Relaxed structures: amorphous SiO2/HfO2 with an oxide layer of 75% Li and 25% Mg

Each slab has the added oxide between SiO2 below and HfO2 above. Learned potentials melted, quenched and relaxed it. DFT then relaxed only its middle, for up to 12 steps.

A slab (Hf24Li6Mg2O101Si24), relaxed in r2SCAN:
157
Lattice="10.5 0 0 0 10.5 0 0 0 28" pbc="T T F"
O 4.485 0.013 5.003
O 4.401 7.62 5.066
O 4.502 2.638 5.55
O 2.312 8.982 5.644
Si 3.951 9.093 5.602
O 3.802 5.15 5.745
Si 5.057 1.201 6
O 6.688 1.162 6.165
Si 4.222 6.594 6.347
O 2.048 3.235 6.378
Si 3.596 3.694 6.394
O 0.42 6.954 6.78
Si 1.615 8.083 6.853
O 10.227 4.294 7.003
O 8.996 0.065 7.052
O 5.656 6.439 7.089
O 4.698 9.013 7.066
O 8.428 6.353 7.279
O 2.917 7.122 7.262
Si 7.608 0.792 7.481
O 4.47 0.941 7.518
Si 0.862 3.185 7.478
Si 9.959 5.845 7.519
O 0.477 1.61 7.661
O 0.916 9.347 7.654
Si 10.395 0.1 7.915
O 4.059 3.789 7.941
Si 6.963 6.134 7.981
Si 5.059 10.08 8.214
O 6.933 4.547 8.272
O 8.03 2.126 8.353
O 6.671 10.283 8.38
O 1.39 3.783 8.905
O 10.437 5.994 9.055
Si 7.143 3.213 9.151
O 6.769 7.072 9.263
O 5.771 2.437 9.378
Si 4.366 3.275 9.489
O 9.96 10.49 9.488
O 4.518 9.647 9.656
Si 0.882 4.983 9.914
O 3.422 2.163 10.295
O 4.688 4.543 10.355
O 8.456 8.584 10.52
O 7.797 3.643 10.622
O 2.1 5.688 10.685
Si 7.287 7.549 10.69
O 6.658 0.288 10.944
Si 9.512 9.763 10.86
O 10.247 4.53 10.998
Si 5.375 9.858 11.02
O 2.015 0.15 11.261
O 7.787 6.117 11.421
O 6.006 8.33 11.424
Si 8.719 4.705 11.46
O 0.206 8.85 11.489
Si 3.154 1.276 11.637
Mg 5.641 4.969 11.882
O 4.375 0.174 12.037
O 9.048 0.273 12.029
O 2.545 7.955 11.977
Si 1.645 9.279 12.042
Si 2.744 6.314 12.073
O 4.299 6.239 12.441
Hf 7.163 1.028 12.701
O 5.837 2.641 12.818
O 2.685 2.196 12.896
O 8.849 4.354 13.025
Li 5.429 7.569 13.055
O 1.887 5.599 13.288
Li 10.156 0.777 13.605
O 1.563 9.722 13.609
O 6.45 4.892 13.801
O 8.555 1.867 13.931
O 6.495 10.266 13.995
Si 5.576 3.572 14.123
Si 9.127 3.31 14.239
O 6.868 7.366 14.268
Hf 2.26 3.537 14.414
O 4.119 4.264 14.387
O 0.2 3.167 14.578
Mg 0.899 6.409 14.747
Si 1.351 9.67 15.204
Li 4.291 6.023 15.293
Hf 7.491 5.809 15.395
Hf 7.106 8.945 15.447
O 0.355 0.408 15.481
O 5.929 2.827 15.479
Li 5.944 1.031 15.583
O 8.487 3.922 15.601
O 9.636 6.154 15.566
O 1.047 8.136 15.675
O 9.063 9.057 15.845
O 1.536 4.913 15.862
O 2.983 2.582 16.067
O 2.65 9.944 16.175
O 7.442 0.379 16.454
O 5.819 5.42 16.6
O 3.554 7.198 16.737
Hf 10.309 4.225 16.799
O 7.588 7.23 16.848
O 5.63 8.861 16.802
Hf 9.392 0.369 16.97
Hf 4.932 3.486 17.146
Hf 9.642 7.557 17.134
O 5.055 1.093 17.289
Li 2.346 5.68 17.32
Hf 3.017 1.055 17.401
O 9.714 2.338 17.612
Hf 2.317 8.394 17.721
O 0.248 9.347 17.932
O 9.239 5.338 18.071
O 0.933 6.878 18.057
Hf 5.172 6.975 18.079
O 3.878 4.996 18.167
Hf 6.399 10.244 18.164
O 6.344 3.277 18.446
O 1.102 3.963 18.414
O 8.462 10.237 18.629
O 1.421 1.141 18.673
Li 7.425 4.797 18.672
O 3.789 2.494 18.818
O 3.35 10.073 18.823
O 9.056 7.656 19.169
O 6.224 8.452 19.157
O 3.429 7.586 19.322
Hf 0.109 2.44 19.545
Hf 2.762 4.173 19.701
Hf 10.27 5.974 19.886
O 6.099 6.095 19.884
Hf 10.043 9.398 19.982
O 6.284 0.356 20.13
Hf 5.459 2.515 20.126
O 1.739 5.726 20.275
Hf 2.642 0.635 20.51
O 9.832 4.06 20.556
Hf 7.505 7.679 20.592
O 9.791 0.892 20.653
O 1.89 2.564 20.682
O 7.312 2.767 20.848
O 4.524 4.187 20.784
O 1.357 9.691 20.814
O 0.271 7.601 21.062
Hf 2.362 7.759 21.065
O 8.447 9.358 21.209
O 4.359 1.378 21.334
O 8.568 6.1 21.298
Hf 5.398 9.943 21.747
Hf 8.08 1.016 21.768
Hf 5.166 5.901 21.807
O 3.479 9.492 21.766
O 5.964 7.971 21.918
Hf 8.205 4.143 21.983
O 3.412 6.632 22.31
O 6.551 4.902 22.782
O 6.638 0.324 22.938
O 8.803 2.488 22.887

A slab (Hf24Li6Mg2O101Si24), relaxed in r2SCAN:
157
Lattice="10.5 0 0 0 10.5 0 0 0 28" pbc="T T F"
O 0.985 2.749 5.45
O 1.237 5.369 5.576
O 4.037 5.784 5.647
O 2.121 0.061 5.824
O 10.129 0.573 5.824
O 2.299 7.861 5.801
O 9.185 4.072 6.032
Si 0.334 4.105 6.147
O 6.572 4.59 6.135
Si 2.515 6.272 6.124
O 8.583 8.67 6.129
Si 1.067 1.28 6.159
O 7.373 2.01 6.212
O 6.233 7.219 6.195
Si 5.492 5.781 6.461
Si 7.741 3.559 6.663
Si 1.964 9.177 6.699
Si 9.562 9.841 6.737
O 6.373 9.893 6.668
Si 7.108 8.425 6.828
Si 7.122 0.737 7.227
O 0.416 9.106 7.249
O 1.441 1.63 7.728
O 0.587 4.054 7.747
O 2.531 6.176 7.742
O 8.574 0.166 7.754
O 5.068 5.57 8.022
O 2.905 9.26 8.025
O 7.752 3.458 8.319
O 3.155 3.699 8.292
O 7.347 8.009 8.387
O 6.284 1.317 8.483
Si 1.657 3.068 8.464
Si 3.575 5.255 8.576
Li 9.473 4.732 9.332
Si 7.013 2.468 9.392
Si 7.041 6.88 9.482
O 7.986 5.71 9.59
Si 2.906 9.572 9.638
Li 1.563 6.594 9.654
O 2.365 0.526 10.004
O 1.297 2.828 10.005
O 3.321 5.7 10.063
O 5.912 3.262 10.225
O 8.227 1.871 10.261
O 0.266 5.463 10.308
O 4.399 9.352 10.284
O 5.836 7.197 10.437
O 1.914 8.51 10.396
Si 1.513 1.534 10.971
O 10.492 0.932 11.298
Si 4.973 8.246 11.341
Si 9.028 1.565 11.639
Si 5.873 3.495 11.848
Si 0.491 5.417 11.876
O 3.669 7.564 12.034
Si 2.093 8.171 12.027
Mg 3.239 5.548 12.079
O 7.086 4.511 12.236
O 1.24 6.858 12.241
O 4.48 4.075 12.299
O 2.169 1.661 12.399
O 1.58 4.384 12.443
O 8.213 0.5 12.543
O 6.151 2.053 12.513
O 9.195 2.954 12.457
O 5.955 8.616 12.537
O 9.597 5.462 12.746
Li 0.99 0.353 13.134
Si 8.482 4.321 13.053
O 1.938 9.328 13.067
Mg 2.958 3.179 13.3
Si 7.037 1.142 13.526
O 6.061 0.046 14.156
O 3.309 5.534 14.156
Si 6.031 8.935 14.155
Li 4.968 4.558 14.544
O 8.19 4.482 14.618
Li 2.974 9.366 14.634
O 7.763 1.953 14.66
O 4.072 2.871 14.836
O 7.329 8.322 14.857
O 4.674 8.543 14.953
Li 9.778 5.622 15.121
O 0.971 6.669 15.176
Si 2.26 5.716 15.324
Hf 7.827 3.173 16.22
O 1.986 4.335 16.223
O 5.976 4.245 16.334
O 2.455 9.117 16.516
O 9.722 4.091 16.574
O 2.956 6.508 16.617
O 9.619 9.211 16.564
O 2.472 1.626 16.748
O 9.624 1.592 16.702
O 6.141 1.712 16.735
Hf 4.412 2.74 16.698
O 9.436 6.686 16.695
O 6.045 6.985 16.812
Hf 7.897 7.963 16.759
Hf 0.697 8.037 16.897
Hf 4.289 8.006 16.913
Hf 0.736 2.789 17.107
O 7.526 9.557 17.897
O 4.491 9.623 18.017
Hf 2.541 0.149 18.14
Hf 9.495 0.186 18.109
Hf 6.039 5.406 18.117
O 4.201 4.243 18.155
O 7.743 4.246 18.157
Hf 9.478 5.329 18.222
Hf 6.115 0.465 18.276
Hf 2.53 5.334 18.291
O 0.802 9.532 18.372
O 0.863 6.772 18.522
O 0.829 4.184 18.58
O 7.873 1.433 18.75
O 0.786 1.49 18.688
O 4.271 1.525 18.653
O 4.24 6.788 18.693
O 7.822 6.754 18.652
O 2.547 0.339 20.323
O 6.056 0.343 20.32
O 9.557 0.342 20.316
O 2.545 5.591 20.324
O 6.054 5.596 20.32
O 9.552 5.595 20.327
O 2.55 2.863 20.523
O 6.052 2.867 20.513
O 9.551 2.87 20.514
O 2.56 8.116 20.519
O 6.059 8.119 20.511
O 9.562 8.117 20.519
Hf 0.798 1.749 20.806
Hf 4.302 1.752 20.808
Hf 7.804 1.751 20.802
Hf 0.808 7 20.813
Hf 4.308 7.003 20.806
Hf 7.808 7.002 20.807
Hf 2.55 4.335 21.908
Hf 6.053 4.337 21.902
Hf 9.551 4.335 21.908
Hf 2.56 9.585 21.908
Hf 6.061 9.585 21.903
Hf 9.562 9.588 21.904
O 0.803 0.374 22.277
O 4.305 0.376 22.276
O 7.813 0.376 22.271
O 0.797 3.183 22.334
O 4.304 3.187 22.333
O 7.8 3.186 22.33
O 0.802 5.624 22.285
O 4.301 5.626 22.274
O 7.8 5.628 22.28
O 0.813 8.432 22.34
O 4.315 8.435 22.334
O 7.808 8.435 22.332

A slab (Hf24Li6Mg2O101Si24), relaxed in r2SCAN:
157
Lattice="10.5 0 0 0 10.5 0 0 0 28" pbc="T T F"
O 5.09 1.649 5.479
O 2.459 2.173 5.494
O 3.092 10.142 5.461
O 7.808 2.2 5.744
O 2.63 7.328 5.768
Si 3.602 1.123 5.964
O 6.095 4.151 6.005
O 10.441 2.784 6.059
O 9.418 0.23 6.222
Si 6.279 2.517 6.195
O 2.141 4.635 6.152
O 0.182 6.115 6.214
Si 3.26 8.761 6.311
Si 1.507 3.139 6.391
Si 9.194 1.832 6.52
Si 1.749 6.162 6.544
O 4.846 8.746 6.535
O 8.343 5.433 6.651
O 9.32 8.074 6.778
Si 6.777 5.261 6.996
O 6.265 6.781 6.951
Si 9.443 6.507 7.15
O 7.219 9.412 7.073
Si 8.832 9.543 7.175
Si 6.088 8.315 7.441
O 3.617 1.126 7.595
O 6.202 2.205 7.794
O 2.619 8.9 7.789
O 1.699 2.822 7.986
O 8.988 1.961 8.145
O 1.749 6.509 8.152
O 6.53 4.688 8.495
Si 3.077 2.262 8.622
O 4.138 3.494 8.722
O 9.324 9.931 8.673
O 9.465 6.393 8.781
Si 5.746 3.326 8.872
Si 2.61 7.685 8.864
O 5.972 8.357 9.074
O 3.969 6.852 9.177
Si 9.513 0.89 9.32
Li 3.079 10.351 9.284
O 0.469 0.402 10.022
O 2.899 1.536 10.014
Si 5.206 7.376 10.119
O 2.083 8.65 10.07
O 6.112 2.865 10.349
Si 9.891 6.66 10.39
O 9.982 8.324 10.479
O 8.685 1.414 10.572
O 6.02 6.081 10.584
Si 0.696 9.351 10.63
O 0.725 6.078 10.983
O 8.553 6.254 11.292
Li 1.756 1.95 11.435
O 4.793 8.2 11.443
Si 7.081 5.884 11.795
Si 6.209 2.936 11.949
Si 8.529 1.271 12.177
O 1.032 9.627 12.179
O 6.976 4.343 12.334
O 6.982 1.6 12.458
Li 1.92 6.309 12.486
O 9.045 10.327 12.637
O 4.794 2.85 12.671
O 9.391 2.403 12.923
O 6.489 6.861 12.985
Si 5.017 7.774 13.046
Si 10.334 9.587 13.301
O 1.983 2.685 13.37
O 3.765 6.937 13.564
O 9.928 8.079 13.618
O 5.468 8.944 14.03
Hf 3.647 2.114 14.065
O 9.853 4.663 14.071
Si 9.202 3.195 14.341
O 1.496 5.891 14.473
O 0.525 10.399 14.502
Mg 7.183 8.255 14.743
Hf 10.005 6.533 14.818
O 3.193 0.33 14.881
O 7.74 3.142 14.967
Hf 1.376 3.954 14.991
Li 6.81 4.891 14.96
O 3.481 3.585 15.33
O 8.242 9.817 15.293
O 10.335 2.636 15.365
O 8.028 6.48 15.358
Mg 2.922 7.042 15.396
Li 9.71 0.756 15.579
Li 4.777 9.857 15.619
Si 1.815 10.193 15.556
O 1.918 8.634 15.874
O 5.847 4.238 16.609
O 1.306 0.709 16.698
O 6.193 1.036 16.689
O 10.379 6.528 16.718
O 6.423 8.225 16.699
O 1.712 4.41 16.895
Hf 7.295 2.924 17.085
O 3.976 6.51 17.145
Hf 7.638 9.997 17.118
Hf 3.906 4.346 17.216
O 8.698 4.373 17.437
O 8.924 1.123 17.465
Hf 7.997 6.546 17.504
O 8.89 8.501 17.741
O 4.146 9.742 17.709
O 3.873 2.6 18.081
Hf 5.077 7.991 18.206
Hf 0.228 1.024 18.327
Hf 0.094 4.738 18.315
Hf 5.006 0.979 18.393
Hf 0.184 7.849 18.404
O 6.468 6.492 18.745
O 6.56 2.482 18.836
O 0.81 2.829 18.802
O 0.951 9.693 18.84
O 1.379 6.26 18.857
O 6.431 9.783 18.855
O 9.326 6.305 18.955
O 5.212 0.999 20.478
O 10.462 1.004 20.466
O 5.207 4.494 20.48
O 10.457 4.5 20.467
O 5.209 7.99 20.479
O 10.46 8.002 20.468
O 2.491 0.999 20.662
O 7.74 0.997 20.672
O 2.487 4.503 20.664
O 7.734 4.494 20.68
O 2.489 8.002 20.664
O 7.737 7.996 20.675
Hf 1.374 2.75 20.945
Hf 1.373 6.251 20.948
Hf 1.374 9.751 20.948
Hf 6.623 2.744 20.966
Hf 6.623 6.245 20.966
Hf 6.626 9.746 20.962
Hf 3.957 0.997 22.059
Hf 9.215 0.998 22.057
Hf 3.956 4.498 22.06
Hf 9.215 4.495 22.058
Hf 3.956 7.997 22.06
Hf 9.213 7.997 22.058
O 5.253 2.744 22.439
O 0.01 2.75 22.424
O 0.009 6.248 22.425
O 5.254 6.243 22.439
O 5.252 9.747 22.429
O 0.008 9.753 22.423
O 2.81 2.75 22.475
O 8.067 2.744 22.492
O 8.069 6.248 22.488
O 2.81 6.252 22.48
O 2.81 9.749 22.482
O 8.067 9.749 22.488

A slab (Hf24Li6Mg2O101Si24), relaxed in r2SCAN:
157
Lattice="10.5 0 0 0 10.5 0 0 0 28" pbc="T T F"
O 4.387 8.602 5.411
O 2.157 7.042 5.551
O 7.006 9.18 5.577
O 1.742 9.541 5.63
O 4.971 0.527 5.822
O 9.665 8.575 5.839
Si 2.89 8.423 5.987
Si 5.517 9.542 6.128
O 10.315 5.756 6.231
O 5.868 2.868 6.266
O 2.182 4.626 6.291
O 7.888 6.806 6.335
O 10.125 0.453 6.359
O 8.047 4.34 6.436
Si 8.16 8.385 6.41
Si 0.329 9.527 6.449
Si 1.388 6 6.529
O 3.144 2.26 6.574
Si 4.702 1.822 6.733
O 0.4 2.81 6.75
Si 8.85 5.644 6.9
Si 1.938 3.24 7.054
Si 7.188 3.207 7.158
Si 9.874 1.693 7.331
O 8.286 2.009 7.313
O 3.113 8.473 7.604
O 5.635 9.435 7.741
O 8.072 8.752 8.005
O 0.643 9.047 7.987
O 1.496 6.551 8.06
O 4.987 1.571 8.325
O 8.966 5.626 8.523
Si 1.843 8.073 8.528
O 1.97 3.516 8.639
O 6.578 3.609 8.627
O 10.328 1.296 8.816
Si 6.776 9.222 8.868
O 4.371 4.235 9.155
Li 5.877 5.301 9.172
Si 5.247 2.768 9.437
O 6.161 7.947 9.653
Si 2.961 3.741 9.877
O 7.113 10.398 9.95
Si 9.066 6.056 10.101
O 2.237 7.907 10.051
Si 0.393 0.825 10.264
O 9.669 7.586 10.269
O 1.815 10.432 10.336
O 3.749 2.444 10.48
O 6.264 2.319 10.651
O 7.531 6.064 10.697
Li 3.173 6.4 10.765
O 9.808 10.238 10.866
O 2.343 4.683 11.024
O 9.854 5.024 11.04
Si 6.215 7.027 10.978
O 0.802 2.136 11.094
O 4.97 6.062 11.054
Si 6.609 0.852 11.209
Si 2.141 9.084 11.185
Si 9.905 8.709 11.431
O 5.248 0.165 11.694
O 3.529 8.801 11.93
Li 2.635 1.844 11.995
Li 4.304 4.671 12.113
O 0.897 8.625 12.085
Hf 0.507 3.815 12.245
O 6.422 7.987 12.256
O 7.527 1.07 12.54
O 8.967 8.364 12.668
Si 4.228 10.037 12.733
O 9.496 2.719 12.94
Li 8.558 4.863 12.887
O 3.021 0.496 13.184
O 2.099 3.284 13.347
Si 7.613 7.833 13.348
Si 8.145 2.176 13.606
O 7.62 6.259 13.755
O 7.239 3.51 13.897
O 10.246 5.059 13.863
O 4.602 4.806 13.982
O 4.871 9.614 14.143
O 7.366 8.792 14.584
Hf 6.353 5.126 14.843
Hf 3.123 3.887 14.912
Mg 3.462 0.367 15.083
O 8.356 1.488 15.1
Si 0.06 5.136 15.437
O 3.993 2.174 15.539
O 1.646 4.982 15.631
Mg 8.564 10.021 15.627
O 5.745 6.764 15.809
Hf 5.584 8.678 15.771
O 9.87 3.9 16.413
O 10.123 6.346 16.44
O 10.091 9.238 16.499
O 3.785 9.492 16.481
O 6.82 4.334 16.691
O 6.956 9.601 16.791
O 3.747 4.383 16.894
Hf 8.23 2.679 16.968
O 6.408 1.719 17.535
Hf 4.611 2.614 17.475
O 8.833 1.09 17.906
Hf 10.217 7.999 17.894
O 3.294 1.339 18.096
Hf 10.271 4.992 18.308
O 1.336 6.528 18.347
Hf 3.321 9.937 18.392
Hf 3.094 5.49 18.472
Hf 6.696 5.492 18.48
O 4.963 6.431 18.503
O 8.651 6.39 18.481
Hf 7.172 10.482 18.491
Li 10.301 0.219 18.692
O 8.577 3.777 18.765
O 1.456 9.185 18.781
O 5.218 3.877 18.949
O 1.576 4.037 18.864
O 8.696 9.128 18.91
O 5.204 9.455 18.897
O 3.347 5.121 20.531
O 6.849 5.118 20.531
O 10.347 5.12 20.53
O 3.354 10.366 20.526
O 6.849 10.37 20.529
O 10.355 10.371 20.526
O 3.35 2.593 20.717
O 6.846 2.592 20.722
O 10.348 2.595 20.724
O 3.348 7.841 20.727
O 6.852 7.84 20.719
O 10.344 7.844 20.725
Hf 1.599 3.71 21.01
Hf 5.097 3.712 21.012
Hf 8.596 3.71 21.012
Hf 1.597 8.957 21.009
Hf 5.101 8.958 21.011
Hf 8.598 8.96 21.01
Hf 3.351 1.122 22.108
Hf 6.847 1.124 22.113
Hf 10.35 1.122 22.11
Hf 3.345 6.372 22.117
Hf 6.848 6.374 22.114
Hf 10.343 6.372 22.115
O 1.602 2.268 22.533
O 5.096 2.273 22.54
O 8.596 2.273 22.539
O 1.596 5.076 22.486
O 5.095 5.08 22.487
O 8.596 5.08 22.485
O 1.592 7.519 22.539
O 5.101 7.521 22.538
O 8.594 7.524 22.545
O 1.603 10.326 22.481
O 5.102 10.329 22.483
O 8.602 10.333 22.478

A slab (Hf24Li6Mg2O101Si24), relaxed in r2SCAN:
157
Lattice="10.5 0 0 0 10.5 0 0 0 27" pbc="T T F"
O 2.104 0.169 5.146
O 1.002 2.716 5.083
O 2.278 7.878 5.105
O 9.487 4.816 5.201
O 1.642 5.239 5.212
O 3.65 2.209 5.348
O 10.461 9.365 5.408
Si 0.465 4.179 5.625
Si 2.14 1.703 5.698
Si 1.547 9.244 5.687
O 6.905 5.936 5.848
O 4.192 6.049 5.79
Si 2.596 6.413 5.81
O 9.032 7.354 5.791
O 7.857 9.764 5.754
O 5.622 3.816 5.947
O 6.033 1.217 6.12
Si 8.516 5.862 6.062
Si 9.152 8.893 6.219
Si 4.952 2.414 6.296
Si 5.515 5.344 6.463
Si 6.982 0.121 6.822
O 0.287 3.91 7.216
O 2.01 1.713 7.334
O 1.738 9.137 7.29
O 2.138 6.531 7.365
O 8.753 5.523 7.626
O 6.092 9.52 7.652
O 8.085 0.843 7.806
O 4.447 2.524 7.847
O 9.304 9.105 7.855
O 5.449 5.414 8.099
O 3.814 0.083 8.214
Si 2.284 7.912 8.187
Si 9.769 4.477 8.316
Si 3.244 1.565 8.376
O 3.886 8.082 8.436
Si 4.805 9.402 8.623
Si 8.991 10.35 8.818
O 8.808 3.265 8.856
Si 6.185 5.893 9.471
O 7.245 7.022 9.463
O 0.105 4.969 9.609
O 1.441 8.114 9.566
O 10.437 10.451 9.606
O 2.791 1.96 9.87
O 6.657 4.391 9.993
O 5.355 9.519 10.106
O 8.017 10.076 10.127
Si 7.886 3.398 10.177
O 7.095 2.008 10.486
Si 0.673 9.233 10.5
Li 8.287 7.943 10.6
O 5.044 6.109 10.704
Li 4.914 4.115 10.941
Si -0.001 4.415 11.144
Si 7.56 0.668 11.256
Si 2.427 2.667 11.309
O 8.923 3.909 11.338
O 0.756 2.921 11.413
O 1.78 9.94 11.448
O 3.215 4.006 11.549
O 10.095 8.456 11.456
Si 5.561 9.134 11.63
O 6.459 7.843 12.056
O 0.579 5.451 12.166
Si 5.594 6.428 12.231
O 4.131 8.844 12.214
O 6.382 10.442 12.193
Li 2.475 5.71 12.271
O 8.54 1.083 12.421
O 2.711 1.595 12.514
O 6.564 5.233 12.671
Si 1.991 0.186 12.902
Mg 10.046 2.089 13.035
O 4.32 6.594 13.264
O 1.95 7.568 13.34
O 0.528 0.358 13.549
Hf 10.381 8.04 13.493
Si 3.424 8.212 13.559
Li 0.211 4.979 13.909
Mg 7.605 0.31 14.005
O 2.93 9.864 13.977
O 9.321 3.636 14.096
O 9.431 6.448 14.062
O 8.942 9.291 14.209
Hf 7.812 5.263 14.275
O 6.697 6.729 15.002
O 4.31 8.252 15.033
O 6.065 0.879 15.29
O 8.709 1.355 15.319
O 6.192 4.189 15.427
O 0.548 8.412 15.502
O 3.613 4.684 15.591
O 3.417 1.363 15.665
O 0.775 4.599 15.668
Hf 4.873 6.316 15.713
Hf 9.975 10.24 15.733
O 0.659 1.475 15.814
Hf 4.465 10.138 15.883
Hf 4.52 2.985 16.011
Li 10.099 6.199 16.039
Hf 9.787 3.091 16.06
O 8.652 5.04 16.276
O 3.043 6.747 16.893
O 8.406 9.936 17.021
Hf 7.215 0.995 17.087
Hf 2.008 4.861 17.144
Hf 1.672 8.2 17.208
O 2.94 9.857 17.157
Hf 1.962 1.318 17.265
Hf 7.079 4.46 17.289
O 8.276 2.767 17.424
O 3.091 3.075 17.45
O 5.74 6.083 17.529
O 5.624 10.15 17.539
O 5.737 2.822 17.612
O 0.502 9.999 17.643
O 0.57 3.03 17.743
O 0.563 6.478 17.685
Li 8.041 8.384 17.866
O 1.68 1.19 19.322
O 6.927 1.186 19.31
O 1.683 4.688 19.328
O 6.93 4.693 19.312
O 1.68 8.183 19.321
O 6.928 8.185 19.316
O 4.4 1.179 19.51
O 9.655 1.189 19.511
O 4.405 4.682 19.519
O 9.656 4.685 19.516
O 4.403 8.18 19.516
O 9.655 8.187 19.51
Hf 0.273 2.937 19.81
Hf 5.516 2.931 19.794
Hf 0.274 6.436 19.807
Hf 5.522 6.432 19.804
Hf 0.271 9.936 19.801
Hf 5.517 9.932 19.799
Hf 2.936 1.178 20.906
Hf 8.183 1.186 20.895
Hf 2.939 4.679 20.912
Hf 8.183 4.685 20.898
Hf 2.936 8.178 20.907
Hf 8.186 8.186 20.898
O 1.644 2.931 21.285
O 4.087 2.926 21.329
O 6.891 2.938 21.261
O 9.331 2.935 21.331
O 1.644 6.438 21.284
O 4.087 6.428 21.334
O 6.893 6.437 21.277
O 9.333 6.438 21.325
O 1.644 9.935 21.273
O 4.087 9.928 21.332
O 6.892 9.942 21.268
O 9.333 9.936 21.324

A slab (Hf24Li6Mg2O101Si24), relaxed in r2SCAN:
157
Lattice="10.5 0 0 0 10.5 0 0 0 27" pbc="T T F"
O 3.56 4.599 5.019
O 1.228 3.155 5.222
O 5.62 2.829 5.346
O 6.222 5.467 5.274
O 1.014 5.761 5.372
O 0.452 0.403 5.617
O 6.392 0.08 5.73
Si 5.069 4.354 5.666
Si 2.032 4.522 5.671
O 8.871 6.285 5.687
O 6.923 8.059 5.795
O 0.21 8.219 5.877
Si 7.275 6.494 6.029
Si 0.953 1.858 6.183
Si 10.4 6.647 6.174
Si 6.131 1.59 6.298
Si 10.399 9.663 6.55
Si 7.186 9.444 6.609
O 8.786 9.761 6.72
O 2.431 1.623 6.793
O 7.603 1.926 6.857
O 10.278 2.245 7.237
O 4.848 4.446 7.273
O 2.263 4.556 7.283
O 5.017 1.381 7.451
O 8.531 4.134 7.613
O 7.056 6.276 7.62
Si 8.781 2.547 7.745
O 0.083 6.417 7.784
Si 3.51 1.493 7.985
O 0.661 9.747 7.995
O 6.623 9.384 8.145
Si 3.548 4.322 8.242
Si 7.683 5.137 8.551
O 3.064 0.186 8.794
O 3.448 2.837 8.889
Si 1.812 9.764 9.159
O 8.728 2.149 9.28
Si 10.358 6.057 9.33
O 3.72 5.236 9.512
O 2.628 8.401 9.515
O 6.428 4.824 9.551
O 8.816 5.626 9.575
O 0.899 4.925 9.757
Si 6.685 9.354 9.797
O 5.039 7.231 9.875
Si 5.129 5.661 10.178
O 7.441 0.173 10.291
O 10.353 7.349 10.357
O 7.637 8.117 10.396
O 5.157 9.524 10.397
Si 4.011 8.343 10.508
O 1.119 2.4 10.556
O 1.154 10.225 10.614
Si 8.257 1.483 10.679
Si 1.013 3.948 11.069
Si 8.93 7.662 11.307
Si 0.685 1.12 11.446
O 7.329 2.577 11.408
O 9.575 1.094 11.537
Li 7.088 4.753 11.517
O 5.278 5.372 11.722
O 10.071 4.096 11.804
Mg 1.121 8.352 11.781
O 2.286 4.359 11.922
O 3.273 8.13 11.919
O 8.634 6.286 12.181
O 9.574 8.761 12.237
O 1.395 1.216 12.878
Si 9.266 4.925 12.956
Si 7.008 2.699 13.054
Hf 3.896 4.493 13.059
O 5.444 3.106 13.163
O 7.852 4.159 13.279
O 1.089 7.711 13.64
O 7.491 1.449 13.842
O 2.931 9.987 14.079
O 10.246 5.123 14.171
O 3.853 6.156 14.161
Hf 2.875 7.966 14.241
Mg 9.781 8.575 14.209
Si 1.636 0.43 14.348
Li 9.11 0.867 14.428
O 0.213 10.232 14.603
O 3.297 3.64 14.697
Li 4.82 2.258 14.776
Li 6.523 7.634 14.935
O 8.059 8.762 15.151
O 1.967 1.304 15.672
O 5.452 0.933 16.009
O 5.532 3.603 16.098
O 8.772 3.551 16.059
O 5.662 6.1 16.078
O 5.359 8.76 16.109
Hf 3.816 4.88 16.18
Hf 10.386 4.876 16.188
O 1.819 5.658 16.209
O 8.732 6.133 16.151
O 2.679 8.292 16.195
Li 3.93 10.145 16.195
O 8.776 0.712 16.252
Hf 7.023 10.118 16.31
Hf 7.172 4.676 16.616
Li 10.43 10.219 16.583
O 0.082 8.423 17.195
O 0.371 3.278 17.329
O 3.454 3.391 17.531
Hf 1.74 7.21 17.544
Hf 1.937 1.964 17.589
Hf 5.358 2.132 17.607
Hf 8.966 2.121 17.584
Hf 5.536 7.427 17.587
Hf 8.898 7.488 17.63
O 7.263 8.65 17.796
O 7.168 3.303 18.021
O 3.713 6.346 17.968
O 3.643 0.816 18.076
O 7.032 0.807 18.09
O 0.194 0.866 18.114
O 0.02 6.008 18.053
O 7.122 6.092 18.139
O 1.88 2.007 19.733
O 5.382 2.011 19.73
O 8.874 2.013 19.735
O 1.896 7.256 19.727
O 5.389 7.26 19.727
O 8.882 7.261 19.733
O 1.888 4.729 19.926
O 5.388 4.731 19.929
O 8.888 4.735 19.936
O 1.885 9.981 19.922
O 5.388 9.984 19.921
O 8.886 9.983 19.925
Hf 0.135 0.597 20.216
Hf 3.636 0.598 20.211
Hf 7.136 0.603 20.214
Hf 0.14 5.844 20.216
Hf 3.64 5.847 20.213
Hf 7.136 5.851 20.218
Hf 1.886 3.261 21.319
Hf 5.385 3.261 21.319
Hf 8.883 3.262 21.323
Hf 1.89 8.509 21.311
Hf 5.389 8.512 21.311
Hf 8.887 8.514 21.316
O 0.13 1.965 21.689
O 3.635 1.967 21.686
O 7.129 1.969 21.691
O 0.14 4.407 21.748
O 3.634 4.41 21.744
O 7.135 4.412 21.748
O 0.145 7.215 21.683
O 3.643 7.218 21.684
O 7.133 7.22 21.691
O 0.138 9.656 21.742
O 3.637 9.66 21.736
O 7.139 9.663 21.739
